Relaxed crystal structures

ScMn2 (Cmcm), relaxed in r2SCAN:
{"group": "Cmcm", "cell": {"a": 5.269, "b": 8.97, "c": 8.496}, "sites": [["Sc", "8f", 0, 0.3296, 0.0634], ["Mn", "4a", 0, 0, 0], ["Mn", "4c", 0, 0.8121, 0.25], ["Mn", "8g", 0.2488, 0.5684, 0.25]]}

ScCuAl (Cmcm), relaxed in r2SCAN:
{"group": "Cmcm", "cell": {"a": 5.172, "b": 8.953, "c": 8.378}, "sites": [["Sc", "8f", 0, 0.3355, 0.0626], ["Al", "4a", 0, 0, 0], ["Al", "4c", 0, 0.8199, 0.25], ["Cu", "8g", 0.2467, 0.5806, 0.25]]}

Sc3NiCuSi (Cmc21), relaxed in r2SCAN:
{"group": "Cmc2_1", "cell": {"a": 3.352, "b": 10.134, "c": 12.289}, "sites": [["Sc", "4a", 0, 0.1361, 0.0833], ["Sc", "4a", 0, 0.1418, 0.4317], ["Sc", "4a", 0, 0.1554, 0.7453], ["Ni", "4a", 0, 0.4262, 0.0927], ["Cu", "4a", 0, 0.4256, 0.4159], ["Si", "4a", 0, 0.4334, 0.7555]]}

Sc3NiCuSi (C2), relaxed in r2SCAN:
{"group": "C2", "cell": {"a": 10.335, "b": 10.024, "c": 5.36, "beta": 130.83}, "sites": [["Sc", "2a", 0, 0.152, 0], ["Sc", "4c", 0.3458, 0.1496, 0.0338], ["Sc", "2b", 0, 0.3708, 0.5], ["Sc", "4c", 0.1661, 0.859, 0.4929], ["Si", "2a", 0, 0.4324, 0], ["Si", "2b", 0, 0.086, 0.5], ["Cu", "4c", 0.3375, 0.4363, 0.0114], ["Ni", "4c", 0.1706, 0.5762, 0.4827]]}

Sc3NiCuSi (Amm2), no spin, relaxed in r2SCAN:
{"group": "Amm2", "cell": {"a": 12.278, "b": 3.356, "c": 10.129}, "sites": [["Sc", "2a", 0, 0, 0.153], ["Sc", "4c", 0.1691, 0, 0.8615], ["Sc", "4c", 0.3203, 0, 0.1394], ["Sc", "2b", 0.5, 0, 0.8403], ["Si", "2a", 0, 0, 0.4346], ["Si", "2b", 0.5, 0, 0.566], ["Ni", "4c", 0.1616, 0, 0.5723], ["Cu", "4c", 0.3376, 0, 0.424]]}

Sc3NiCuSi (Cmcm), relaxed in r2SCAN:
{"group": "Cmcm", "cell": {"a": 3.427, "b": 30.132, "c": 4.054}, "sites": [["Sc", "4c", 0, 0.048, 0.25], ["Sc", "4c", 0, 0.3792, 0.25], ["Sc", "4c", 0, 0.7169, 0.25], ["Si", "4c", 0, 0.1443, 0.25], ["Ni", "4c", 0, 0.8105, 0.25], ["Cu", "4c", 0, 0.4745, 0.25]]}

Sc3NiCuSi (P21/m), relaxed in r2SCAN:
{"group": "P2_1/m", "cell": {"a": 5.346, "b": 4.008, "c": 9.931, "beta": 98.97}, "sites": [["Sc", "2e", 0.3887, 0.25, 0.1181], ["Sc", "2e", 0.2209, 0.25, 0.4576], ["Sc", "2e", 0.887, 0.75, 0.2226], ["Cu", "2e", 0.87, 0.25, 0.0231], ["Si", "2e", 0.4149, 0.75, 0.3121], ["Ni", "2e", 0.682, 0.25, 0.3598]]}

Sc3NiCuSi (P21/m), no spin, relaxed in r2SCAN:
{"group": "P2_1/m", "cell": {"a": 5.368, "b": 3.987, "c": 9.943, "beta": 97.44}, "sites": [["Sc", "2e", 0.3979, 0.25, 0.1243], ["Sc", "2e", 0.2494, 0.25, 0.4418], ["Sc", "2e", 0.9205, 0.75, 0.2117], ["Cu", "2e", 0.8713, 0.25, 0.0204], ["Ni", "2e", 0.4642, 0.75, 0.3064], ["Si", "2e", 0.7246, 0.25, 0.3609]]}
